Relaxed point defects in C2B5N5 (Cm)

Each is one defect in a periodic cell, named by the atoms that it adds and removes. Nearby atoms may have rearranged, and its site needn't be the most stable one. Unless it was free, the lattice is the bulk crystal's, which may come from another functional.

One C vacancy (B45C17N45, charge -3, atomic moments summing to 0.6 μB), loosely relaxed in r2SCAN+rVV10:
107
Lattice="-7.5829 0 4.3138 4.9492 0 8.37 2.4746 11.234 4.185" pbc="T T T"
N 0.758 2.78 1.706
B 0.016 3.801 2.326
N -0.77 6.243 3.631
N -4.128 2.5 3.669
N -0.469 3.767 3.707
C 0.123 1.217 3.964
B 1.828 1.247 4.153
B 2.449 8.738 4.244
C -0.563 0.021 4.335
B 2.437 3.701 4.261
B -0.845 4.989 4.345
B 2.5 6.226 4.277
B -0.94 7.489 4.328
B -4.369 1.241 4.378
B -0.535 2.504 4.419
B -4.223 3.748 4.39
C 1.946 11.157 5.527
C -1.122 0.009 5.668
N -4.803 1.232 5.721
N 2.004 1.248 5.693
N -1.181 2.472 5.731
N 2.177 3.749 5.705
N -1.227 4.977 5.736
N 2.186 6.264 5.689
N -1.223 7.476 5.745
N 2.153 8.785 5.669
N -1.247 9.976 5.743
N -4.538 3.769 5.767
N -4.447 6.275 5.781
B 1.905 0.016 6.388
C -1.323 1.229 6.379
B -5.284 2.533 6.38
B 1.983 2.48 6.394
B -1.408 3.723 6.431
B 2.039 4.997 6.39
B -1.38 6.223 6.445
B 2.016 7.537 6.378
B -1.367 8.733 6.449
C 2.037 10.079 6.358
B -4.867 0.004 6.461
B -4.626 4.993 6.476
B -4.633 7.52 6.484
B -1.36 11.232 6.458
C -1.665 1.221 7.732
N 1.714 2.501 7.822
N -1.722 3.75 7.83
N 1.738 5.003 7.807
N 1.71 7.504 7.793
C 1.86 10.066 7.772
N -5.168 2.505 7.873
N -4.929 4.992 7.891
N -1.667 6.223 7.861
N -4.934 7.477 7.887
N -1.645 8.721 7.86
N -1.636 11.223 7.863
C -1.799 0.009 8.423
B 4.811 9.998 8.439
B 1.548 1.247 8.521
B -1.848 2.495 8.504
B 1.598 3.746 8.516
B 4.935 4.947 8.485
B 1.583 6.258 8.494
B 4.893 7.475 8.467
B 1.587 8.775 8.484
B -1.84 4.972 8.564
B -1.796 7.477 8.564
B -1.804 9.982 8.564
C 4.5 1.1 8.823
B 5.141 2.499 8.778
C -2.007 0.034 9.847
N 1.27 1.248 9.936
N -2.02 2.438 9.937
N 1.319 3.755 9.932
N 4.648 4.997 9.902
N 1.307 6.27 9.912
N 4.57 7.488 9.873
N 1.287 8.787 9.904
N 4.528 9.985 9.87
N -2.111 4.937 9.987
N -2.076 7.458 9.976
N -2.114 9.966 9.962
C -1.997 1.234 10.612
B 1.141 2.496 10.644
B 1.19 5.01 10.627
B 4.449 6.24 10.58
B 1.152 7.526 10.615
B 4.412 8.751 10.572
C 1.137 10.027 10.559
B -2.234 3.664 10.713
B -2.24 6.203 10.678
B -2.243 8.727 10.672
C 0.831 10.028 11.925
N 0.935 5.005 12.04
N 0.885 7.492 12.024
N 4.127 8.734 11.992
N -2.709 11.207 12.035
N 4.114 11.23 11.999
N -2.517 3.658 12.128
N -2.526 6.206 12.088
N -2.535 8.715 12.08
C 7.119 11.092 12.525
B 0.773 6.246 12.74
B 0.717 8.748 12.698
B 3.978 9.99 12.699
N 0.453 8.788 14.12
C 0.295 10.034 14.752
C -0.079 9.995 16.095

One N vacancy (B45C18N44, charge +1), relaxed in r2SCAN+rVV10:
107
Lattice="-7.5829 0 4.3138 4.9492 0 8.37 2.4746 11.234 4.185" pbc="T T T"
C -0.243 0.001 1.438
N -0.273 2.458 1.512
C -0.399 1.22 2.16
B -0.44 3.727 2.226
B -3.856 0.001 2.254
C -0.683 1.214 3.547
N -0.73 3.752 3.631
N -0.745 6.246 3.625
N -4.151 0.001 3.672
N -4.126 2.489 3.677
C -0.829 0.001 4.233
C -7.542 0.001 4.316
B 2.379 1.231 4.261
B -0.868 2.501 4.317
B 2.439 3.731 4.286
B -0.888 5 4.332
B 2.467 6.232 4.29
B -0.906 7.498 4.324
B 2.488 8.735 4.273
B -4.302 1.238 4.372
B -4.258 3.741 4.37
N 2.108 1.224 5.65
C -1.138 0.001 5.663
N -1.166 2.458 5.736
N 2.157 3.74 5.689
N -1.178 4.977 5.743
N 2.181 6.256 5.7
N -1.192 7.49 5.74
N 2.207 8.778 5.697
N -1.231 9.987 5.734
N -4.614 1.234 5.809
N -4.551 3.745 5.784
N -4.531 6.257 5.787
C 2.079 10.017 6.345
B 1.949 0.001 6.397
C -1.299 1.219 6.384
B 1.988 2.493 6.382
B 2.022 5 6.4
B -1.332 6.237 6.444
B 2.04 7.51 6.411
B -1.359 8.743 6.444
B -4.775 0.002 6.492
B -4.728 2.503 6.475
B -1.326 3.726 6.453
B -4.687 5.001 6.488
B -4.674 7.51 6.496
C 1.796 10.021 7.732
N 1.673 0.001 7.795
C -1.596 1.215 7.768
N 1.703 2.489 7.793
N 1.734 4.99 7.809
N 1.75 7.484 7.816
C -4.929 10.021 7.814
N -5.023 2.457 7.883
N -1.62 3.753 7.859
N -4.976 4.978 7.898
N -1.623 6.246 7.857
N -4.962 7.48 7.902
N -1.654 8.747 7.863
B 4.849 10.005 8.447
C -1.741 0.001 8.454
B 1.532 1.247 8.506
B -1.759 2.501 8.542
B 4.959 2.502 8.458
B 1.573 3.739 8.509
B 4.937 5.005 8.475
B 1.591 6.236 8.517
B 4.909 7.505 8.471
B 1.612 8.735 8.502
B -1.769 5.001 8.561
B -1.786 7.496 8.556
B -1.829 9.999 8.558
N 4.579 10.011 9.836
C -2.031 0.001 9.889
N 1.246 1.248 9.918
N 1.288 3.746 9.924
N 4.65 4.98 9.885
N 1.3 6.259 9.927
N 4.626 7.495 9.875
N 1.312 8.778 9.921
N -2.052 2.459 9.964
N -2.06 4.979 9.973
N -2.08 7.491 9.971
N -2.141 10.003 9.995
C -2.178 1.22 10.612
B 1.119 2.493 10.629
B 1.146 4.999 10.628
B 4.491 6.237 10.586
B 1.152 7.51 10.638
B 4.459 8.743 10.568
C 1.177 10.017 10.569
B -2.203 3.727 10.682
B -2.217 6.236 10.674
B -2.257 8.733 10.661
C -2.457 1.215 11.999
N 0.854 4.99 12.041
N 0.858 7.484 12.043
N 4.174 8.746 11.979
C 0.88 10.021 11.952
N -2.49 3.756 12.088
N -2.507 6.258 12.084
N -2.552 8.779 12.069
B 0.708 6.236 12.745
B 0.718 8.736 12.727
B 4.005 9.989 12.691
N 0.426 8.777 14.148
C 0.297 10.017 14.797

One N vacancy (B45C18N44, charge -1), loosely relaxed in r2SCAN+rVV10:
107
Lattice="-7.5829 0 4.3138 4.9492 0 8.37 2.4746 11.234 4.185" pbc="T T T"
C -0.246 0.011 1.436
N -0.287 2.474 1.579
C -0.397 1.232 2.157
B -0.49 3.69 2.455
C -0.689 1.32 3.531
N -0.738 6.128 3.628
N -4.178 2.495 3.651
C -0.838 0.087 4.22
B -0.845 2.732 4.186
C -7.541 0.009 4.324
B 2.421 1.239 4.279
B 2.411 3.743 4.273
B -0.858 4.782 4.251
B 2.453 6.246 4.28
B -0.9 7.403 4.324
B 2.486 8.75 4.271
B -4.307 1.239 4.358
B -4.286 3.746 4.358
C -1.137 0.048 5.647
N 2.126 1.24 5.693
N -1.152 2.518 5.69
N 2.158 3.753 5.697
N -1.161 4.909 5.702
N 2.165 6.272 5.694
N -1.192 7.438 5.733
N 2.195 8.793 5.69
N -1.228 9.954 5.735
N -4.582 1.241 5.773
N -4.562 3.754 5.773
N -4.541 6.272 5.775
C -1.284 1.278 6.344
C 2.071 10.044 6.341
B 1.991 2.494 6.394
B 2.009 5.008 6.394
B -1.325 6.175 6.41
B 2.028 7.531 6.403
B -1.357 8.701 6.435
B -1.378 11.216 6.436
B -4.713 2.494 6.48
B -1.319 3.717 6.464
B -4.702 5.008 6.478
B -4.678 7.526 6.486
C 1.779 10.084 7.726
C -1.574 1.249 7.752
N 1.7 2.492 7.807
N 1.718 5.008 7.807
N -1.624 6.208 7.84
N 1.735 7.518 7.81
N -1.651 8.707 7.849
C -4.923 10.033 7.811
N -1.675 11.217 7.845
N -4.983 2.491 7.893
N -1.616 3.747 7.873
N -4.987 5 7.889
N -4.964 7.495 7.894
C -1.72 0.035 8.444
B 1.539 1.231 8.508
B 4.946 2.512 8.516
B 1.551 3.747 8.507
B 1.577 6.263 8.507
B 4.922 7.47 8.488
B 1.602 8.789 8.491
B -1.817 9.968 8.549
B 4.893 9.972 8.469
B -1.755 2.505 8.556
B -1.775 4.983 8.572
B 4.92 4.961 8.55
B -1.786 7.458 8.552
C -2.017 0.023 9.89
N 1.244 1.239 9.918
N 1.234 3.757 9.91
N 1.28 6.281 9.918
N 4.639 7.456 9.896
N 1.306 8.814 9.911
N 4.602 9.962 9.882
N -2.052 2.463 9.983
N 4.633 4.924 9.977
N -2.072 4.963 9.988
N -2.077 7.454 9.976
N -2.105 9.964 9.962
C -2.177 1.231 10.633
B 1.095 2.496 10.618
B 1.115 5.013 10.617
B 4.499 6.199 10.603
B 1.144 7.541 10.625
B 4.473 8.709 10.589
C 1.18 10.063 10.556
B 4.451 11.218 10.582
B -2.217 3.72 10.709
B -2.225 6.209 10.703
B -2.237 8.717 10.671
B -2.255 11.222 10.666
C 0.895 10.052 11.947
C -2.46 1.229 12.026
N 0.81 5.005 12.025
N 0.853 7.507 12.033
N 4.18 8.678 11.998
N 4.163 11.206 11.994
N -2.506 3.743 12.12
N -2.514 6.208 12.124
N -2.524 8.714 12.085
N -2.537 11.22 12.079
B 0.69 6.253 12.731
B 0.722 8.766 12.716
B 4.015 9.947 12.694
N 0.432 8.796 14.141
C 0.306 10.036 14.794

One interstitial B atom (B46C18N45, charge +1), loosely relaxed in r2SCAN+rVV10:
109
Lattice="-7.5829 0 4.3138 4.9492 0 8.37 2.4746 11.234 4.185" pbc="T T T"
C -0.174 0 1.401
N -0.314 2.432 1.495
C -0.435 1.21 2.104
B -0.523 3.716 2.209
C -0.988 1.19 3.454
N -0.843 3.729 3.606
N -0.802 6.227 3.605
N -4.05 2.497 3.665
C -7.433 -0.001 4.314
B 2.438 1.248 4.274
B -1.041 2.488 4.288
B 2.415 3.752 4.267
B -0.958 4.986 4.311
B 2.423 6.248 4.272
B -0.954 7.482 4.302
B 2.508 8.746 4.254
B -4.112 1.286 4.416
B -4.256 3.752 4.361
N 2.125 1.255 5.675
N -1.205 2.447 5.725
N 2.12 3.763 5.675
N -1.239 4.964 5.72
N 2.115 6.278 5.681
N -1.237 7.473 5.718
N 2.16 8.799 5.679
N -1.216 9.971 5.714
N -4.469 1.251 5.788
N -4.551 3.754 5.77
N -4.554 6.264 5.77
C 2.039 10.023 6.288
B 1.98 0 6.379
C -1.248 1.214 6.421
B 1.97 2.505 6.375
B -1.357 3.716 6.438
B 1.967 5.012 6.38
B -1.384 6.221 6.423
B 1.955 7.517 6.394
B -1.35 8.726 6.418
B -1.154 11.233 6.405
B -4.681 2.507 6.483
B -4.713 5.01 6.472
B -4.674 7.513 6.487
C 1.493 10.04 7.64
B 0.323 11.231 7.668
C -1.528 1.216 7.791
N 1.666 2.506 7.782
N -1.628 3.74 7.848
N 1.679 5.007 7.79
N -1.667 6.233 7.836
N 1.638 7.503 7.792
C -4.833 10.017 7.812
N -5.009 2.502 7.88
N -5.019 5.004 7.88
N -4.974 7.493 7.893
N -1.581 8.732 7.851
N -1.216 11.231 7.938
B 4.983 2.486 8.44
C -1.646 0 8.481
B 1.522 1.251 8.478
B 1.526 3.752 8.487
B -1.798 4.987 8.543
B 4.896 4.984 8.457
B 1.523 6.247 8.498
B -1.787 7.477 8.547
B 4.888 7.479 8.454
B 1.439 8.744 8.475
B 4.911 9.983 8.461
C 1.631 11.232 8.501
B -1.73 2.496 8.552
B -1.639 9.943 8.602
N 1.263 1.26 9.898
N 1.245 3.759 9.903
N 4.586 4.955 9.866
N 1.244 6.267 9.907
N 4.592 7.47 9.861
N 1.275 8.784 9.91
N 4.597 9.978 9.862
C 1.442 11.231 9.924
N -2.006 2.455 9.972
N -2.083 4.965 9.955
N -2.081 7.475 9.955
N -1.996 9.978 9.975
C -2.092 1.213 10.618
B 1.13 2.505 10.602
B 1.099 5.01 10.61
B 4.437 6.221 10.565
B 1.124 7.516 10.625
B 4.442 8.728 10.562
C 1.229 10.017 10.609
B -2.201 3.718 10.673
B -2.241 6.22 10.657
B -2.21 8.723 10.669
B -2.154 11.232 10.684
C -2.358 1.214 11.998
N 0.815 4.996 12.023
N 0.851 7.489 12.035
N 4.137 8.727 11.968
C 0.95 10.016 11.978
N 4.161 11.233 11.971
N -2.5 3.738 12.078
N -2.546 6.227 12.065
N -2.538 8.729 12.066
N -2.501 11.231 12.072
B 0.682 6.243 12.729
B 0.747 8.735 12.736
B 3.994 9.983 12.665
C 0.545 11.232 14.078
N 0.469 8.775 14.156
C 0.382 10.017 14.802

One interstitial B atom (B46C18N45, charge +3), loosely relaxed in r2SCAN+rVV10:
109
Lattice="-7.5829 0 4.3138 4.9492 0 8.37 2.4746 11.234 4.185" pbc="T T T"
C -0.463 0.02 1.355
N -0.297 2.484 1.533
C -0.457 1.274 2.166
B -3.812 0.009 2.286
B -0.437 3.762 2.255
C -0.729 1.238 3.529
N -0.737 6.251 3.643
N -4.129 0.008 3.676
N -4.168 2.509 3.663
N -0.731 3.763 3.65
C -0.899 0.011 4.206
B 2.416 1.259 4.272
B -0.882 2.52 4.326
B 2.417 3.755 4.279
B 2.442 6.235 4.293
B 2.532 8.712 4.294
B -4.298 1.261 4.375
B -4.291 3.761 4.372
B -0.897 5.011 4.351
B -0.872 7.488 4.355
C -1.161 0.005 5.628
N 2.177 1.261 5.709
N -1.19 2.465 5.74
N 2.135 3.761 5.697
N 2.135 6.269 5.697
N 2.127 8.786 5.689
N -4.609 1.257 5.778
N -4.576 3.764 5.781
N -1.203 4.98 5.753
N -4.521 6.276 5.793
N -1.183 7.488 5.757
N -1.145 9.995 5.764
C 1.935 9.993 6.325
B 2.162 0.014 6.375
C -1.32 1.229 6.362
B 2.007 2.521 6.396
B 1.976 5.013 6.4
B 1.977 7.501 6.414
B -4.727 0.007 6.487
B -4.738 2.512 6.48
B -1.365 3.736 6.458
B -4.701 5.012 6.489
B -1.355 6.233 6.459
B -4.639 7.507 6.507
B -1.332 8.73 6.466
C -1.617 1.225 7.746
C 1.698 10.02 7.7
N 1.713 2.511 7.816
N 1.674 5.006 7.806
N 1.69 7.494 7.811
C -4.772 9.998 7.83
N -5.019 0.007 7.9
N 2.208 0.023 7.924
N -5.032 2.507 7.892
N -1.681 3.745 7.859
N -5.004 5.003 7.896
N -1.663 6.239 7.864
N -4.945 7.491 7.912
N -1.647 8.741 7.864
C -1.736 0.009 8.427
B 3.603 0.308 8.357
B -1.835 2.497 8.521
B 4.876 2.527 8.473
B 1.521 3.773 8.517
B 4.91 5.009 8.486
B 1.538 6.246 8.517
B 4.928 7.495 8.481
B 1.562 8.736 8.494
B 4.923 9.992 8.469
C -4.865 11.197 8.511
B 1.614 1.322 8.569
B -1.836 4.997 8.559
B -1.803 7.488 8.568
B -1.791 9.99 8.571
C -2.034 0.002 9.861
N 1.259 1.26 9.931
N 1.23 3.765 9.921
N 4.656 4.987 9.899
N 1.267 6.272 9.926
N 4.669 7.492 9.902
N 1.303 8.787 9.919
N 4.703 9.995 9.911
N -2.191 2.437 9.951
N -2.147 4.966 9.968
N -2.098 7.482 9.975
N -2.099 9.988 9.974
C -2.306 1.219 10.556
B 1.079 2.525 10.634
B 1.103 5.02 10.631
B 4.51 6.243 10.606
B 1.142 7.516 10.638
B 4.559 8.734 10.606
C 1.176 10.019 10.552
B -2.32 3.734 10.672
B -2.259 6.234 10.677
B -2.235 8.736 10.679
C 0.91 10.025 11.942
C -2.672 1.199 11.982
N 0.824 5.008 12.041
N 0.87 7.497 12.047
N 4.295 8.749 12.029
N -2.574 3.742 12.087
N -2.528 6.242 12.091
N -2.521 8.742 12.092
B 0.706 6.249 12.748
B 0.746 8.743 12.715
B 4.201 9.942 12.779
N 0.479 8.794 14.156
C 0.373 10.011 14.773

One interstitial B atom (B46C18N45, charge -1), loosely relaxed in r2SCAN+rVV10:
109
Lattice="-7.5829 0 4.3138 4.9492 0 8.37 2.4746 11.234 4.185" pbc="T T T"
C -0.008 0.007 0.014
C -0.351 0.009 1.406
N -0.42 2.453 1.485
C -0.573 1.205 2.111
B -0.557 3.72 2.204
C -1.015 1.237 3.478
N -0.833 3.747 3.615
N -0.777 6.237 3.606
B -2.459 0.621 4.043
B 2.376 1.254 4.253
B -0.988 2.499 4.313
B 2.408 3.752 4.266
B -0.93 4.995 4.318
B 2.464 6.244 4.286
B -0.921 7.491 4.301
B 2.486 8.745 4.287
B -3.873 1.335 4.454
C -1.053 0.002 5.728
N 2.08 1.256 5.661
N 2.131 3.759 5.679
N -1.187 4.975 5.734
N 2.184 6.262 5.697
N -1.197 7.479 5.716
N 2.189 8.77 5.704
N -1.265 9.974 5.684
N -4.512 1.27 5.794
N -1.105 2.464 5.766
N -4.583 3.77 5.762
N -4.565 6.274 5.776
B 1.935 0.005 6.365
C -1.202 1.219 6.445
B 1.948 2.502 6.37
B 2.007 5.006 6.389
B -1.338 6.23 6.429
B 2.05 7.514 6.413
B -1.352 8.735 6.411
C 2.009 10.009 6.367
B -4.682 0.031 6.468
B -4.725 2.502 6.466
B -1.298 3.718 6.456
B -4.717 5.009 6.469
B -4.677 7.519 6.501
C 1.75 9.99 7.717
N 1.644 0.004 7.77
C -1.51 1.221 7.807
N 1.638 2.506 7.774
N 1.699 4.999 7.796
N -1.629 6.238 7.841
N 1.777 7.481 7.824
N -1.611 8.731 7.832
C -4.926 10.024 7.823
N -1.422 11.216 7.807
N -5.048 0.007 7.865
N -5.061 2.51 7.872
N -1.602 3.748 7.864
N -4.998 5.005 7.885
N -4.954 7.494 7.91
B 4.871 2.495 8.443
B 4.903 7.496 8.443
B 4.868 9.996 8.436
C -1.669 0.006 8.503
B 1.464 1.254 8.469
B 1.493 3.75 8.484
B 4.876 4.997 8.451
B 1.577 6.24 8.513
B -1.769 7.487 8.542
B 1.636 8.732 8.514
B -1.695 9.973 8.547
C 1.411 11.192 8.453
B -1.732 2.499 8.563
B -1.776 4.994 8.55
N 4.567 9.985 9.845
C -1.992 0.008 9.902
N 1.153 1.264 9.87
N 1.154 3.769 9.881
N 4.571 4.969 9.861
N 1.258 6.272 9.915
N 4.608 7.479 9.855
N 1.346 8.777 9.942
N -2.009 9.999 9.946
N -2.065 2.464 9.972
N -2.084 4.975 9.957
N -2.059 7.487 9.953
B 1.088 -0.001 10.544
B 4.445 8.738 10.55
C -2.186 1.22 10.628
B 0.998 2.518 10.597
B 1.041 5.017 10.601
B 4.449 6.231 10.562
B 1.148 7.526 10.638
B -2.2 8.751 10.649
C 1.256 10.026 10.628
B -2.241 3.725 10.676
B -2.229 6.234 10.654
C -2.509 1.22 11.993
N 0.735 2.538 11.994
N 0.728 5.021 12.005
N 0.849 7.502 12.047
N 4.156 8.733 11.959
C 0.962 10.025 11.995
N -2.565 3.75 12.073
N -2.534 6.242 12.062
N -2.525 8.742 12.052
B 3.975 9.989 12.647
B 0.598 3.758 12.7
B 0.649 6.256 12.729
B 0.75 8.748 12.754
N 0.448 8.781 14.17
C 0.321 10.028 14.825

One interstitial B atom (B46C18N45, charge -3), loosely relaxed in r2SCAN+rVV10:
109
Lattice="-7.5829 0 4.3138 4.9492 0 8.37 2.4746 11.234 4.185" pbc="T T T"
N -0.292 2.458 1.544
C -0.433 1.212 2.206
B -3.847 0.019 2.261
B -0.446 3.714 2.254
C -0.725 1.212 3.567
N -0.71 6.24 3.647
N -4.085 2.497 3.689
N -0.743 3.748 3.656
B 2.357 1.248 4.286
B 2.435 3.743 4.287
B 2.493 6.245 4.294
B -0.859 7.497 4.347
B 2.502 8.752 4.289
B -4.281 1.244 4.381
B -0.895 2.488 4.359
B -4.229 3.737 4.385
B -0.874 4.994 4.352
C 2.214 11.232 5.637
N 2.088 1.25 5.691
N 2.201 3.758 5.703
N 2.223 6.261 5.707
N 2.211 8.772 5.713
N -1.24 9.986 5.74
N -4.627 1.251 5.778
N -1.181 2.476 5.762
N -4.542 3.752 5.793
N -1.165 4.985 5.758
N -4.51 6.261 5.795
N -1.162 7.487 5.757
B 2.001 2.499 6.419
B 2.081 5 6.414
B 2.07 7.511 6.422
B -1.344 8.753 6.449
C 2.059 10.02 6.372
B -4.767 0.003 6.489
C -1.273 1.193 6.478
B -4.742 2.493 6.491
B -1.33 3.724 6.473
B -4.674 5.005 6.493
B -1.309 6.238 6.462
B -4.653 7.528 6.501
C -2.169 1.252 7.694
C 1.76 10.003 7.74
N 1.708 2.514 7.803
N 1.815 4.994 7.828
N 1.782 7.473 7.825
C -4.915 10.024 7.833
N -5.092 2.504 7.885
N -1.644 3.771 7.869
N -4.974 4.999 7.901
N -1.6 6.247 7.873
N -4.937 7.491 7.915
N -1.632 8.738 7.866
N -1.65 11.232 7.868
B -0.608 1.173 7.993
B 1.066 1.262 8.421
C -1.715 0.036 8.461
B -1.796 2.458 8.541
B 4.937 2.487 8.492
B 1.605 3.726 8.511
B 4.955 4.987 8.497
B 1.642 6.23 8.527
B 4.948 7.489 8.485
B 1.607 8.729 8.508
B 4.882 9.99 8.477
C -5.075 11.231 8.547
C 1.592 11.221 8.465
B -1.764 4.987 8.571
B -1.757 7.495 8.572
B -1.803 9.994 8.568
C 1.283 11.199 9.839
C -2.033 0.013 9.902
N 1.23 1.25 9.942
N 1.286 3.747 9.929
N 4.667 4.97 9.911
N 1.331 6.245 9.935
N 4.67 7.476 9.899
N 1.295 8.741 9.917
N 4.63 9.977 9.889
N -2.087 2.463 10.007
N -2.054 4.975 9.993
N -2.044 7.482 9.987
N -2.117 9.983 9.974
B 1.134 2.475 10.631
B 1.164 4.986 10.632
B 4.525 6.23 10.606
B 1.162 7.499 10.64
B 4.514 8.739 10.601
C 1.13 9.986 10.57
B 4.445 11.231 10.607
C -2.198 1.22 10.654
B -2.211 3.705 10.702
B -2.189 6.224 10.688
B -2.22 8.739 10.684
C 0.846 9.997 11.934
C -2.47 1.212 12.03
N 0.87 7.477 12.048
N 4.247 8.731 12.014
N 4.155 11.222 11.991
N -2.487 3.744 12.12
N 0.879 4.99 12.052
N -2.476 6.234 12.105
N -2.521 8.732 12.092
N -2.603 11.232 12.076
B 0.718 8.753 12.721
B 4.036 10.006 12.695
B 0.729 6.239 12.751
N 0.441 8.775 14.163
C 0.308 10.043 14.816

One interstitial B atom (B46C18N45, charge +2, atomic moments summing to 0.6 μB), loosely relaxed in r2SCAN+rVV10:
109
Lattice="-7.5829 0 4.3138 4.9492 0 8.37 2.4746 11.234 4.185" pbc="T T T"
N -0.341 2.428 1.497
C -0.458 1.21 2.097
B -0.532 3.721 2.21
C -0.965 1.188 3.483
N -0.845 3.73 3.609
N -0.797 6.228 3.607
N -4.052 2.499 3.664
C -7.464 -0.001 4.298
C -0.746 -0.001 4.32
B 2.454 1.251 4.275
B -1.028 2.5 4.297
B 2.426 3.753 4.269
B -0.954 4.99 4.314
B 2.425 6.246 4.273
B -0.946 7.481 4.303
B 2.491 8.746 4.252
B -4.101 1.295 4.416
B -4.254 3.758 4.364
C 2.256 11.233 5.58
N 2.141 1.252 5.677
N -1.196 2.45 5.732
N 2.131 3.761 5.677
N -1.232 4.966 5.724
N 2.115 6.277 5.683
N -1.228 7.475 5.72
N 2.139 8.803 5.683
N -1.245 9.976 5.712
N -4.457 1.249 5.785
N -4.544 3.756 5.771
N -4.552 6.266 5.773
C 2.018 10.022 6.282
B 1.993 -0.001 6.379
C -1.249 1.225 6.414
B 1.984 2.505 6.376
B -1.354 3.725 6.446
B 1.972 5.01 6.382
B -1.377 6.223 6.426
B 1.949 7.511 6.396
B -1.357 8.719 6.42
B -1.289 11.233 6.371
B -4.671 2.51 6.482
B -4.707 5.012 6.475
B -4.678 7.511 6.49
C 1.511 10.044 7.668
B 0.333 11.231 7.702
C -1.538 1.218 7.782
N 1.677 2.503 7.784
N 1.683 5.004 7.792
N -1.663 6.233 7.837
N 1.636 7.501 7.795
N -1.584 8.731 7.85
C -4.856 10.017 7.805
N -4.997 2.501 7.88
N -1.63 3.743 7.851
N -5.01 5.004 7.882
N -4.977 7.496 7.896
N -1.18 11.231 7.917
B 4.961 2.486 8.437
C -1.661 -0.001 8.467
B 1.514 1.251 8.47
B -1.74 2.5 8.548
B 1.533 3.75 8.488
B -1.797 4.99 8.547
B 4.896 4.986 8.458
B 1.525 6.241 8.5
B -1.786 7.473 8.549
B 4.899 7.479 8.455
B 1.451 8.732 8.482
B 4.927 9.981 8.461
B -1.628 9.935 8.602
N 1.233 1.255 9.896
N 1.254 3.756 9.906
N 4.585 4.954 9.867
N 1.248 6.265 9.91
N 4.603 7.47 9.863
N 1.282 8.781 9.916
N 4.614 9.979 9.864
C 1.451 11.232 9.907
N -2.018 2.455 9.967
N -2.082 4.965 9.957
N -2.075 7.475 9.957
N -1.982 9.981 9.972
C -2.113 1.217 10.606
B 1.124 2.511 10.605
B 1.105 5.008 10.612
B 4.443 6.222 10.567
B 1.125 7.507 10.632
B 4.457 8.727 10.562
C 1.226 10.006 10.599
B -2.208 3.721 10.675
B -2.237 6.219 10.66
B -2.198 8.721 10.669
B -2.141 11.232 10.684
C -2.385 1.214 11.99
N 0.819 4.997 12.023
N 0.85 7.488 12.037
N 4.148 8.728 11.97
C 0.94 10.013 11.967
N 4.154 11.232 11.972
N -2.508 3.735 12.081
N -2.539 6.228 12.067
N -2.524 8.73 12.066
N -2.49 11.232 12.071
B 0.683 6.241 12.733
B 0.739 8.732 12.732
B 3.986 9.98 12.656
C 0.526 11.232 14.071
N 0.461 8.775 14.152
C 0.364 10.014 14.791

One interstitial B atom (B46C18N45, charge -2, atomic moments summing to 0.6 μB), loosely relaxed in r2SCAN+rVV10:
109
Lattice="-7.5829 0 4.3138 4.9492 0 8.37 2.4746 11.234 4.185" pbc="T T T"
N -0.299 2.456 1.538
C -0.438 1.21 2.189
B -0.449 3.715 2.25
B -3.836 0.017 2.267
C -0.73 1.213 3.554
N -4.115 -0.001 3.688
N -4.081 2.499 3.693
N -0.745 3.746 3.652
N -0.704 6.236 3.651
C -7.557 -0.001 4.343
B 2.358 1.246 4.289
B -0.897 2.49 4.349
B 2.439 3.744 4.293
B 2.494 6.242 4.301
B 2.504 8.746 4.287
B -4.274 1.246 4.385
B -4.228 3.74 4.388
B -0.874 4.992 4.353
B -0.85 7.492 4.353
C 2.209 11.23 5.626
N 2.086 1.25 5.695
N 2.202 3.758 5.709
N 2.222 6.263 5.713
N 2.21 8.774 5.709
N -1.228 9.984 5.747
N -4.621 1.251 5.783
N -1.181 2.479 5.753
N -4.543 3.753 5.796
N -1.17 4.981 5.761
N -4.504 6.263 5.799
N -1.157 7.483 5.763
B 1.998 2.5 6.421
B 2.077 5.002 6.419
B 2.067 7.513 6.425
C 2.057 10.019 6.357
B -4.766 0.001 6.491
C -1.253 1.201 6.465
B -4.744 2.495 6.492
B -1.342 3.723 6.465
B -4.673 5.005 6.497
B -1.31 6.235 6.466
B -4.651 7.522 6.507
B -1.336 8.748 6.454
C -2.126 1.239 7.693
C 1.756 10.005 7.729
N 1.703 2.516 7.807
N 1.808 5 7.833
N 1.777 7.48 7.828
C -4.918 10.021 7.83
B -0.559 1.181 7.925
N -5.078 2.503 7.891
N -1.666 3.756 7.868
N -4.967 4.999 7.906
N -1.601 6.24 7.878
N -4.935 7.488 7.916
N -1.628 8.735 7.87
B 1.099 1.25 8.43
C 1.588 11.222 8.438
C -1.812 0.015 8.455
B -1.869 2.474 8.545
B 4.927 2.489 8.488
B 1.604 3.732 8.517
B 4.951 4.988 8.497
B 1.637 6.237 8.532
B 4.948 7.487 8.489
B 1.602 8.735 8.505
B 4.886 9.987 8.479
B -1.771 4.984 8.573
B -1.758 7.491 8.575
B -1.796 9.992 8.571
C 1.284 11.198 9.822
C -2.07 0.007 9.9
N 1.234 1.251 9.948
N 1.285 3.751 9.934
N 4.666 4.968 9.909
N 1.328 6.255 9.942
N 4.675 7.474 9.904
N 1.292 8.759 9.919
N 4.642 9.975 9.893
N -2.114 2.458 9.997
N -2.061 4.971 9.992
N -2.048 7.479 9.988
N -2.112 9.981 9.977
C 1.137 10.007 10.549
C -2.228 1.218 10.639
B 1.137 2.479 10.637
B 1.165 4.992 10.638
B 4.528 6.227 10.61
B 1.166 7.507 10.647
B 4.527 8.736 10.607
B 4.46 11.228 10.609
B -2.223 3.713 10.702
B -2.195 6.225 10.691
B -2.224 8.737 10.685
C 0.864 10.012 11.946
C -2.484 1.214 12.02
N 4.262 8.728 12.021
N 4.179 11.216 11.997
N -2.495 3.743 12.115
N 0.881 4.996 12.057
N -2.479 6.233 12.106
N 0.889 7.486 12.058
N -2.521 8.73 12.094
N -2.599 11.231 12.079
B 0.741 8.756 12.733
B 4.058 9.999 12.704
B 0.738 6.243 12.757
N 0.443 8.777 14.164
C 0.298 10.03 14.813
